Relaxed structures from a DFT study of these cases:
- Ge on In's site with added H near the interface of amorphous HfO2 on amorphous In3GaZn2O8
- Ge on In's site near the interface of amorphous HfO2 on amorphous In3GaZn2O8

They can include metastable forms and reference structures, such as a clean host or a free molecule. Learned potentials proposed many of the starting structures, and made any amorphous part.

A periodic cell (Ga10GeHHf40In29O160Zn20, charge +2), relaxed in r2SCAN:
261
Lattice="11 0 0 0 11 0 0 0 26.6804" pbc="T T T"
O 4.341 5.756 0.339
In 1.715 9.264 0.258
O 5.046 0.033 0.522
Ga 0.844 4.091 0.745
O 3.466 8.279 0.735
In 9.635 1.845 0.943
O 10.515 5.407 0.918
Zn 5.029 1.897 1.082
O 0.392 7.808 1.135
O 7.002 5.317 1.423
Zn 6.9 7.405 1.424
O 7.406 9.659 1.475
O 8.849 7.351 1.615
In 9.608 9.403 1.781
O 0.577 2.628 1.92
O 0.695 10.24 1.904
In 1.887 0.978 1.97
O 1.94 5.06 1.997
In 4.857 9.526 1.96
In 3.651 6.528 2.118
Zn 7.202 0.45 2.203
In 8.876 5.263 2.333
O 3.561 2.188 2.447
Zn 5.893 4.139 2.418
Ga 0.724 6.464 2.402
O 9.222 0.42 2.458
O 6.416 2.299 2.483
O 9.148 3.212 2.797
O 5.384 7.631 2.772
O 3.126 10.439 2.946
Zn 3.015 3.831 3.321
O 2.101 7.349 3.309
O 4.6 5.039 3.477
O 5.784 10.742 3.532
O 10.508 5.908 3.67
In 1.53 9.266 3.681
Zn 4.235 0.88 3.843
Zn 7.714 2.446 3.937
O 10.257 9.112 3.892
In 10.998 3.44 3.997
O 7.889 5.638 4.25
O 0.69 1.328 4.268
In 9.951 0.167 4.47
In 9.226 7.393 4.628
In 5.77 6.581 4.657
O 1.864 3.977 4.846
O 8.009 0.714 4.92
O 7.274 8.094 4.945
In 6.642 9.967 5.289
O 3.523 1.379 5.526
O 7.056 3.115 5.677
O 9.819 3.717 5.691
O 3.836 6.931 5.679
O 1.861 9.378 5.747
Ga 8.105 4.664 5.853
In 1.548 1.161 6.208
In 2.619 5.298 6.263
O 6.294 5.494 6.371
O 4.767 9.745 6.367
O 10.643 0.071 6.499
O 9.94 7.887 6.525
Ga 3.361 8.509 6.482
Ga 4.284 0.45 6.933
In 7.664 1.457 6.907
Zn 5.494 3.612 6.866
Zn 0.285 9.203 6.905
O 7.512 10.386 7.176
O 5.606 1.605 7.463
O 8.759 5.32 7.509
O 3.845 4.28 7.574
O 1.089 5.5 7.626
In 10.598 3.982 7.695
O 2.752 0.31 7.941
O 0.869 2.241 7.928
Ga 9.176 7.061 7.926
O 9.075 2.332 8.106
Zn 6.514 6.05 8.153
O 2.837 8.083 8.215
In 10.344 0.614 8.547
O 7.58 7.604 8.793
O 0.441 9.755 8.816
O 6.348 4.163 8.914
Zn 1.471 6.822 9.004
In 7.074 9.756 9.059
Zn 2.183 1.863 9.332
O 10.395 7.013 9.3
Zn 5.494 1.317 9.467
In 2.548 9.733 9.459
In 4.347 4.413 9.596
O 5.062 10.361 9.614
O 7.347 1.183 9.799
In 8.051 3.338 9.783
O 10.085 4.208 9.819
O 9.04 10.03 9.818
O 4.012 2.395 9.888
O 5.372 6.617 9.85
Ga 10.482 8.813 10.28
O 2.926 5.926 10.447
O 10.573 1.179 10.524
O 1.24 8.076 10.687
O 2.436 0.302 10.826
Ga 9.869 5.875 10.777
Ge 4.137 7.112 11
In 7.186 7.076 10.995
O 1.731 2.999 11.125
O 8.059 5.242 11.187
In 8.695 0.602 11.322
O 3.68 8.758 11.315
O 6.623 9.082 11.295
O 9.216 7.655 11.394
Ga 5.021 10.139 11.529
In 10.692 3.022 11.627
O 8.572 2.688 11.795
Zn 0.851 0.329 11.94
In 3.558 1.921 11.942
O 4.106 4.057 12.035
H 7.229 9.617 11.983
O 5.394 0.873 12.213
In 2.086 4.793 12.15
O 10.947 5.246 12.165
O 10.801 9.69 12.161
O 5.2 6.746 12.452
In 1.333 8.243 12.771
Zn 8.12 4.203 12.938
O 7.893 10.458 12.874
O 10.784 1.461 13.164
In 9.212 8.728 13.23
Ga 4.987 5.055 13.267
O 2.329 6.457 13.411
O 2.572 0.961 13.539
O 5.081 9.814 13.554
O 6.434 4.116 13.772
O 1.231 3.836 13.922
O 7.653 7.57 13.937
O 10.718 7.484 13.964
Zn 5.829 8.058 13.988
Hf 6.275 0.404 14.209
O 9.285 4.57 14.408
Hf 0.077 5.563 14.423
Zn 3.32 10.351 14.382
O 2.253 8.732 14.632
Hf 1.184 1.978 14.728
Zn 9.804 0.71 14.782
O 4.326 5.28 14.976
O 5.177 1.924 15.053
O 8.037 0.427 15.276
Hf 3.102 6.955 15.388
O 0.488 10.904 15.368
Zn 8.278 6.685 15.532
O 4.879 7.953 15.648
O 10.446 2.393 15.709
Hf 5.836 3.883 15.768
O 1.521 5.79 15.943
O 5.794 10.717 16.096
O 2.471 2.392 16.223
O 7.5 2.781 16.321
O 10.012 5.952 16.256
O 3.075 10.73 16.297
Hf 9.264 3.87 16.44
O 6.957 5.436 16.364
Hf 1.34 9.708 16.713
Hf 4.315 1.212 16.849
O 7.638 7.946 16.984
Hf 5.794 8.916 17.195
Hf 7.788 0.916 17.281
O 4.691 3.392 17.326
O 2.468 7.842 17.263
O 10.782 8.286 17.372
O 0.101 4.096 17.617
O 9.471 10.686 17.607
Hf 0.625 6.417 17.706
Hf 1.982 3.322 17.919
O 8.602 4.637 18.208
O 5.949 1.265 18.271
O 9.193 2.062 18.253
Hf 7.064 6.013 18.345
Hf 9.017 8.809 18.315
O 5.293 7.376 18.407
O 4.485 9.899 18.499
O 7.209 10.024 18.473
O 1.266 10.662 18.473
O 3.349 1.886 18.66
O 2.171 5.164 18.744
O 0.873 2.12 19.118
Hf 10.453 0.556 19.232
O 5.967 4.815 19.342
Hf 5.233 2.995 19.443
Hf 3.602 8.15 19.397
Hf 10.018 3.671 19.454
O 10.658 5.867 19.512
O 8.327 7.194 19.468
O 1.478 7.708 19.723
O 9.994 9.494 19.969
Hf 5.89 10.7 20.02
Hf 2.484 0.677 20.087
O 6.818 2.426 20.491
O 4.508 1.034 20.705
O 9.804 1.937 20.706
O 8.687 4.513 20.733
Hf 1.512 5.772 20.663
O 3.614 6.576 20.662
O 2.701 9.708 20.723
O 5.063 9.036 20.889
O 0.618 0.181 20.999
O 0.466 3.986 21.037
O 4.285 3.688 21.137
Hf 9.275 6.357 21.149
Hf 0.688 9.073 21.187
O 7.327 10.648 21.355
O 2.286 1.923 21.707
O 0.09 6.985 21.876
Hf 7.469 3.473 21.992
Hf 0.301 2.135 22.087
O 8.009 7.625 22.082
Hf 4.394 5.492 22.226
O 6.406 5.2 22.389
O 2.249 5.635 22.548
Hf 4.14 2.148 22.65
Hf 3.894 9.136 22.594
Hf 8.195 9.537 22.662
O 1.951 8.567 22.813
O 10.209 9.406 22.784
O 4.197 0.032 23.107
O 8.859 5.389 23.086
O 6.179 2.353 23.251
O 8.888 2.619 23.27
O 4.793 7.374 23.271
O 4.028 4.051 23.627
O 0.6 0.673 23.72
O 0.431 3.25 23.81
Hf 7.252 6.595 23.805
Hf 1.346 6.873 23.837
O 7.266 8.654 24.263
O 8.608 10.927 24.252
O 3.204 1.831 24.549
Hf 9.724 4.207 24.534
Hf 7.517 1.71 24.685
Hf 10.502 10.253 24.685
O 6.128 0.192 24.929
O 10.925 5.913 24.909
O 3.728 9.204 24.857
O 5.746 5.799 24.999
O 2.797 6.31 25.061
O 0.578 8.507 25.239
Hf 4.121 0.124 25.26
Hf 1.173 1.9 25.265
O 8.049 3.514 25.492
O 8.392 6.281 25.505
Hf 3.862 4.328 25.6
Hf 4.48 7.391 25.598
Hf 7.281 9.89 26.071
O 10.838 0.573 26.193
O 10.605 3.138 26.199
O 9.285 9.152 26.219
O 2.178 3.507 26.289
Zn 6.77 4.702 26.297
O 5.295 3.161 26.355
Hf 10.027 7.115 26.356
O 2.379 0.324 26.511
O 6.034 8.3 26.559
O 7.924 0.968 26.651

A periodic cell (Ga10GeHHf40In29O160Zn20, charge +2), relaxed in HSE06:
261
Lattice="11 0 0 0 11 0 0 0 26.6804" pbc="T T T"
O 4.343 5.807 0.326
In 1.72 9.258 0.256
O 5.033 0.054 0.548
O 3.477 8.308 0.728
Ga 0.837 4.084 0.759
O 10.518 5.406 0.927
In 9.655 1.833 0.95
Zn 5.011 1.906 1.113
O 0.42 7.797 1.128
O 7.038 5.34 1.412
Zn 6.91 7.424 1.417
O 7.431 9.667 1.455
O 8.868 7.368 1.597
In 9.601 9.416 1.781
In 1.897 0.96 1.932
O 0.591 2.606 1.924
O 0.684 10.237 1.888
O 1.945 5.068 1.984
In 4.837 9.537 1.963
In 3.656 6.547 2.103
Zn 7.191 0.456 2.167
Zn 5.905 4.145 2.349
In 8.892 5.267 2.336
Ga 0.731 6.46 2.401
O 9.218 0.428 2.471
O 3.54 2.169 2.465
O 6.431 2.306 2.485
O 9.166 3.219 2.811
O 5.378 7.646 2.763
O 3.093 10.422 2.952
Zn 3.017 3.845 3.294
O 2.111 7.362 3.286
O 4.613 5.043 3.418
O 5.768 10.743 3.518
O 10.498 5.953 3.661
In 1.491 9.254 3.652
Zn 4.199 0.858 3.857
Zn 7.717 2.414 3.945
O 10.248 9.12 3.89
In 10.994 3.402 4.009
O 7.898 5.626 4.241
O 0.645 1.328 4.323
In 9.932 0.158 4.486
In 5.786 6.544 4.619
In 9.217 7.392 4.624
O 1.849 4.004 4.804
O 7.263 8.082 4.895
O 8 0.675 4.951
In 6.64 9.948 5.258
O 3.458 1.351 5.53
O 7.069 3.07 5.69
O 9.831 3.728 5.691
O 3.836 6.878 5.655
O 1.814 9.264 5.732
Ga 8.098 4.627 5.827
In 1.508 1.147 6.249
In 2.584 5.263 6.257
O 6.274 5.449 6.318
Ga 3.382 8.504 6.304
O 4.731 9.753 6.257
O 10.627 0.037 6.513
O 9.882 7.874 6.527
Zn 5.466 3.584 6.847
Ga 4.247 0.427 6.919
In 7.611 1.406 6.945
Zn 0.238 9.176 6.908
O 7.378 10.349 7.191
O 5.55 1.594 7.442
O 8.72 5.297 7.484
O 3.836 4.301 7.554
O 1.051 5.488 7.606
In 10.552 3.951 7.701
O 2.73 0.248 7.928
O 0.84 2.224 7.945
Ga 9.129 7.034 7.924
O 9.049 2.286 8.093
Zn 6.574 5.928 8.121
O 3.069 8.058 8.182
H 3.857 7.609 8.535
In 10.313 0.557 8.559
O 7.495 7.524 8.745
O 0.512 9.715 8.794
O 6.317 4.136 8.907
Zn 1.377 6.628 9.137
In 7.022 9.677 9.078
O 10.348 6.973 9.291
Zn 2.147 1.868 9.368
Zn 5.402 1.274 9.452
In 2.61 9.74 9.532
In 4.318 4.46 9.585
O 4.957 10.345 9.608
O 7.275 1.169 9.741
O 9.058 10.009 9.688
In 8.002 3.293 9.769
O 10 4.203 9.802
O 3.981 2.439 9.903
O 5.117 6.579 9.976
Ga 10.477 8.786 10.222
O 2.794 5.806 10.371
O 10.431 1.141 10.525
O 1.274 8.056 10.597
O 2.364 0.339 10.814
Ga 9.746 5.866 10.794
In 7.02 7.075 10.967
O 1.642 2.931 11.134
O 6.712 9.097 11.149
O 7.96 5.254 11.182
In 8.528 0.52 11.268
Ge 3.911 6.986 11.333
O 9.154 7.64 11.322
O 3.697 8.742 11.348
Ga 5.162 10.032 11.544
In 10.598 2.981 11.575
O 8.494 2.663 11.764
Zn 0.764 0.341 11.883
In 3.579 1.872 11.941
O 4.048 4.027 12.101
In 2.023 4.711 12.109
O 10.883 5.198 12.139
O 10.813 9.638 12.07
O 5.417 0.825 12.21
O 5.347 6.703 12.518
In 1.328 8.23 12.691
O 2.783 6.593 12.849
Zn 8 4.163 12.912
O 10.815 1.493 13.15
In 9.141 8.754 13.091
O 8.1 10.665 13.07
Ga 4.926 5.042 13.325
O 2.604 0.983 13.564
O 5.148 9.798 13.577
O 6.362 4.086 13.841
O 10.731 7.427 13.794
O 1.23 3.909 13.938
O 7.72 7.662 14.039
Zn 5.879 8.043 13.998
Hf 6.326 0.389 14.226
Zn 3.34 10.341 14.347
O 9.17 4.54 14.406
Hf 10.932 5.526 14.362
O 2.293 8.675 14.513
Zn 9.749 0.703 14.688
Hf 1.166 1.991 14.703
O 4.272 5.313 15.026
O 5.208 1.908 15.112
O 8.027 0.487 15.41
Hf 3.149 7.057 15.44
O 0.472 10.92 15.376
Zn 8.249 6.709 15.584
O 10.425 2.415 15.656
O 1.47 5.943 15.738
O 4.937 7.969 15.686
Hf 5.8 3.895 15.825
O 5.781 10.697 16.111
O 2.446 2.33 16.232
O 9.986 5.939 16.218
O 3.076 10.671 16.281
O 7.463 2.833 16.426
Hf 9.252 3.852 16.444
O 6.912 5.468 16.404
Hf 1.313 9.755 16.742
Hf 4.31 1.168 16.85
O 7.664 7.953 17.062
O 2.466 7.85 17.229
Hf 5.836 8.941 17.229
Hf 7.806 0.954 17.346
O 4.586 3.398 17.348
O 10.792 8.279 17.388
O 0.164 4.129 17.56
Hf 0.626 6.38 17.605
O 9.494 10.711 17.678
Hf 2.058 3.321 17.905
O 9.261 2.118 18.235
O 8.664 4.694 18.204
O 5.939 1.274 18.291
Hf 7.095 6.031 18.369
O 5.322 7.406 18.449
Hf 9.053 8.83 18.362
O 4.512 9.921 18.528
O 7.231 10.055 18.509
O 1.279 10.7 18.494
O 3.364 1.861 18.677
O 2.183 5.212 18.673
O 0.908 2.174 19.127
Hf 10.489 0.603 19.253
O 5.994 4.789 19.303
Hf 10.085 3.719 19.434
Hf 5.239 2.99 19.456
O 10.711 5.911 19.486
O 8.36 7.215 19.507
Hf 3.672 8.184 19.465
O 1.565 7.772 19.782
O 10.034 9.518 20.006
Hf 5.905 10.73 20.04
Hf 2.502 0.713 20.13
O 6.836 2.423 20.497
Hf 1.56 5.821 20.624
O 4.525 1.06 20.736
O 9.837 1.992 20.702
O 8.721 4.527 20.714
O 3.665 6.551 20.651
O 2.732 9.766 20.779
O 5.073 9.051 20.916
O 0.636 0.227 21.016
O 0.497 4.036 21.032
Hf 9.323 6.362 21.146
O 4.324 3.701 21.158
Hf 0.724 9.105 21.208
O 7.338 10.641 21.375
O 2.309 1.964 21.739
O 0.131 7.008 21.869
Hf 7.507 3.488 21.979
Hf 0.321 2.188 22.092
O 8.062 7.62 22.1
Hf 4.414 5.507 22.248
O 6.434 5.213 22.387
O 2.276 5.66 22.526
Hf 3.908 9.172 22.633
Hf 4.169 2.174 22.674
Hf 8.23 9.533 22.663
O 1.976 8.586 22.839
O 10.242 9.417 22.802
O 4.221 0.067 23.137
O 8.886 5.379 23.071
O 6.215 2.371 23.256
O 8.913 2.632 23.272
O 4.803 7.397 23.274
O 4.052 4.064 23.647
O 0.607 0.705 23.723
O 0.439 3.28 23.826
Hf 7.289 6.591 23.798
Hf 1.363 6.878 23.82
O 7.302 8.652 24.261
O 8.628 10.92 24.254
O 3.226 1.853 24.583
Hf 9.727 4.236 24.556
Hf 7.554 1.712 24.672
Hf 10.531 10.268 24.689
O 10.953 5.93 24.916
O 3.756 9.229 24.857
O 6.149 0.212 24.956
O 5.77 5.827 24.994
O 2.823 6.321 25.041
O 0.602 8.523 25.244
Hf 4.14 0.144 25.282
Hf 1.18 1.925 25.262
O 8.046 3.515 25.481
O 8.44 6.248 25.483
Hf 3.848 4.364 25.613
Hf 4.504 7.412 25.588
Hf 7.317 9.892 26.055
O 10.857 0.592 26.192
O 10.601 3.142 26.213
O 9.317 9.158 26.217
O 2.17 3.529 26.293
Zn 6.779 4.713 26.288
Hf 10.049 7.125 26.365
O 2.383 0.314 26.516
O 5.264 3.24 26.452
O 6.053 8.323 26.545
O 7.96 0.973 26.644

A periodic cell (Ga10GeHHf40In29O160Zn20, charge +2), relaxed in HSE06:
261
Lattice="11 0 0 0 11 0 0 0 26.6804" pbc="T T T"
O 4.341 5.808 0.335
In 1.716 9.259 0.251
O 5.021 0.058 0.548
O 3.472 8.311 0.737
Ga 0.841 4.083 0.76
In 9.659 1.833 0.949
O 10.524 5.41 0.934
Zn 5.012 1.909 1.109
O 0.414 7.805 1.134
O 7.037 5.345 1.422
Zn 6.911 7.43 1.422
O 7.427 9.668 1.458
O 8.868 7.37 1.615
In 9.601 9.421 1.78
In 1.907 0.966 1.922
O 0.594 2.607 1.928
O 0.687 10.247 1.887
O 1.947 5.066 1.991
In 4.84 9.541 1.964
In 3.659 6.551 2.113
Zn 7.194 0.464 2.157
In 8.893 5.269 2.342
Zn 5.898 4.149 2.35
Ga 0.732 6.461 2.398
O 9.22 0.432 2.472
O 3.543 2.18 2.467
O 6.43 2.312 2.489
O 9.172 3.226 2.825
O 5.381 7.652 2.775
O 3.097 10.432 2.956
Zn 3.02 3.851 3.308
O 2.11 7.363 3.292
O 4.618 5.05 3.435
O 5.775 10.75 3.519
In 1.493 9.259 3.641
O 10.506 5.949 3.665
Zn 4.207 0.868 3.855
Zn 7.716 2.426 3.946
O 10.252 9.132 3.893
In 0.003 3.423 4.017
O 0.646 1.349 4.336
O 7.908 5.634 4.256
In 9.941 0.171 4.485
In 5.802 6.548 4.628
In 9.227 7.4 4.619
O 1.862 4.019 4.829
O 7.275 8.091 4.907
O 8.01 0.688 4.951
In 6.651 9.959 5.256
O 3.473 1.375 5.53
O 7.087 3.087 5.7
O 9.854 3.747 5.711
O 3.85 6.891 5.672
O 1.821 9.286 5.722
Ga 8.119 4.641 5.846
In 1.52 1.16 6.25
In 2.609 5.273 6.28
O 6.293 5.467 6.344
Ga 3.388 8.529 6.288
O 4.741 9.772 6.257
O 10.634 0.047 6.524
O 9.921 7.86 6.519
Ga 4.264 0.451 6.916
In 7.633 1.418 6.941
Zn 5.494 3.605 6.872
Zn 0.249 9.188 6.906
O 7.393 10.364 7.191
O 5.572 1.608 7.453
O 8.742 5.298 7.507
O 3.862 4.323 7.592
In 10.576 3.964 7.719
O 1.105 5.487 7.667
O 2.743 0.262 7.918
O 0.854 2.234 7.95
Ga 9.162 7.037 7.922
O 9.061 2.292 8.106
Zn 6.558 5.971 8.145
O 3.082 8.077 8.177
H 3.898 7.641 8.474
In 10.333 0.565 8.572
O 7.553 7.558 8.746
O 0.539 9.707 8.802
O 6.336 4.145 8.942
In 7.059 9.716 9.089
Zn 1.397 6.667 9.162
O 10.371 6.981 9.298
Zn 2.135 1.887 9.388
Zn 5.433 1.274 9.462
In 2.623 9.776 9.515
In 4.341 4.409 9.619
O 4.963 10.35 9.619
O 9.093 10.023 9.711
O 7.302 1.142 9.764
In 8.035 3.299 9.776
O 10.035 4.205 9.814
O 5.232 6.648 9.815
O 3.987 2.404 9.902
Ga 10.507 8.796 10.249
O 10.481 1.164 10.532
O 2.902 5.873 10.482
O 1.286 8.038 10.636
O 2.361 0.352 10.816
Ga 9.799 5.866 10.799
In 7.134 7.112 10.944
O 1.685 2.994 11.143
Ge 4.086 7.065 11.115
O 6.708 9.091 11.145
O 7.996 5.273 11.182
In 8.588 0.543 11.295
O 9.207 7.652 11.34
O 3.705 8.742 11.334
In 10.646 3.001 11.613
Ga 5.181 10.062 11.55
O 8.53 2.682 11.763
Zn 0.784 0.331 11.927
In 3.57 1.869 11.951
O 4.082 4.016 12.067
O 10.823 9.64 12.086
O 5.421 0.844 12.213
In 2.066 4.739 12.206
O 10.916 5.22 12.152
O 5.247 6.693 12.451
In 1.301 8.205 12.748
Zn 8.058 4.186 12.919
In 9.131 8.762 13.122
O 8.094 10.659 13.069
O 10.792 1.485 13.159
Ga 4.953 5.024 13.296
O 2.492 6.508 13.273
O 5.128 9.795 13.549
O 2.582 0.97 13.558
O 6.404 4.103 13.81
O 10.667 7.462 13.872
O 1.194 3.855 13.953
O 7.67 7.61 13.973
Zn 5.844 8.043 13.997
Hf 6.312 0.387 14.232
O 9.222 4.556 14.408
Hf 10.985 5.553 14.393
Zn 3.333 10.336 14.367
O 2.228 8.735 14.583
Zn 9.724 0.7 14.712
Hf 1.145 1.956 14.737
O 4.301 5.276 14.995
O 5.211 1.918 15.087
O 7.999 0.454 15.422
Hf 3.087 6.98 15.353
O 0.441 10.916 15.375
Zn 8.258 6.713 15.554
O 10.403 2.395 15.686
O 4.87 7.941 15.653
Hf 5.822 3.89 15.802
O 1.474 5.847 15.851
O 5.72 10.679 16.078
O 2.447 2.371 16.23
O 9.99 5.951 16.237
O 3.044 10.723 16.289
O 7.48 2.82 16.404
Hf 9.256 3.869 16.45
O 6.938 5.454 16.386
Hf 1.315 9.724 16.714
Hf 4.299 1.2 16.837
O 7.633 7.95 17.028
O 2.412 7.842 17.214
Hf 5.788 8.917 17.196
O 4.638 3.388 17.335
Hf 7.797 0.957 17.358
O 10.757 8.289 17.388
O 0.124 4.112 17.597
Hf 0.624 6.418 17.655
O 9.465 10.706 17.684
Hf 2.009 3.326 17.915
O 8.634 4.673 18.218
O 5.925 1.261 18.283
O 9.237 2.101 18.266
Hf 7.075 6.021 18.356
O 5.29 7.385 18.423
Hf 9.014 8.825 18.35
O 4.482 9.894 18.515
O 7.193 10.036 18.483
O 1.264 10.676 18.486
O 3.351 1.882 18.67
O 2.17 5.19 18.713
O 0.893 2.147 19.133
Hf 10.476 0.58 19.254
O 5.975 4.795 19.313
Hf 5.229 2.988 19.448
Hf 3.636 8.159 19.44
Hf 10.053 3.699 19.452
O 10.684 5.894 19.509
O 8.332 7.205 19.495
O 1.525 7.738 19.755
O 10.009 9.499 20.002
Hf 5.879 10.697 20.022
Hf 2.489 0.692 20.101
O 6.824 2.426 20.493
Hf 1.535 5.797 20.644
O 4.511 1.04 20.717
O 9.827 1.966 20.717
O 8.707 4.521 20.737
O 3.635 6.553 20.666
O 2.712 9.736 20.757
O 5.053 9.027 20.902
O 0.63 0.203 21.012
O 0.487 4.012 21.038
Hf 9.3 6.362 21.146
O 4.317 3.691 21.161
Hf 0.704 9.088 21.196
O 7.317 10.626 21.356
O 2.304 1.94 21.722
O 0.112 6.998 21.879
Hf 7.479 3.482 21.984
Hf 0.321 2.165 22.086
O 8.039 7.624 22.097
Hf 4.4 5.497 22.248
O 6.42 5.213 22.395
O 2.26 5.644 22.543
Hf 3.894 9.155 22.616
Hf 4.155 2.157 22.664
Hf 8.213 9.537 22.658
O 1.96 8.575 22.83
O 10.225 9.416 22.798
O 4.219 0.048 23.128
O 8.875 5.392 23.086
O 6.198 2.361 23.262
O 8.887 2.635 23.279
O 4.79 7.39 23.277
O 4.042 4.053 23.649
O 0.603 0.693 23.722
O 0.425 3.265 23.822
Hf 7.276 6.595 23.801
Hf 1.353 6.875 23.826
O 7.291 8.655 24.262
O 8.616 10.923 24.255
O 3.213 1.834 24.569
Hf 9.719 4.228 24.55
Hf 7.54 1.716 24.68
Hf 10.519 10.264 24.683
O 10.94 5.925 24.921
O 3.735 9.221 24.859
O 6.14 0.208 24.961
O 5.759 5.825 25
O 2.813 6.319 25.053
O 0.591 8.519 25.245
Hf 4.131 0.134 25.273
Hf 1.174 1.92 25.259
O 8.045 3.516 25.494
O 8.422 6.265 25.499
Hf 3.849 4.367 25.614
Hf 4.493 7.413 25.592
Hf 7.311 9.89 26.055
O 10.848 0.591 26.188
O 10.602 3.146 26.216
O 9.311 9.158 26.221
O 2.173 3.521 26.292
Zn 6.782 4.725 26.293
O 5.267 3.241 26.448
Hf 10.042 7.122 26.368
O 2.377 0.314 26.514
O 6.044 8.325 26.55
O 7.952 0.973 26.653
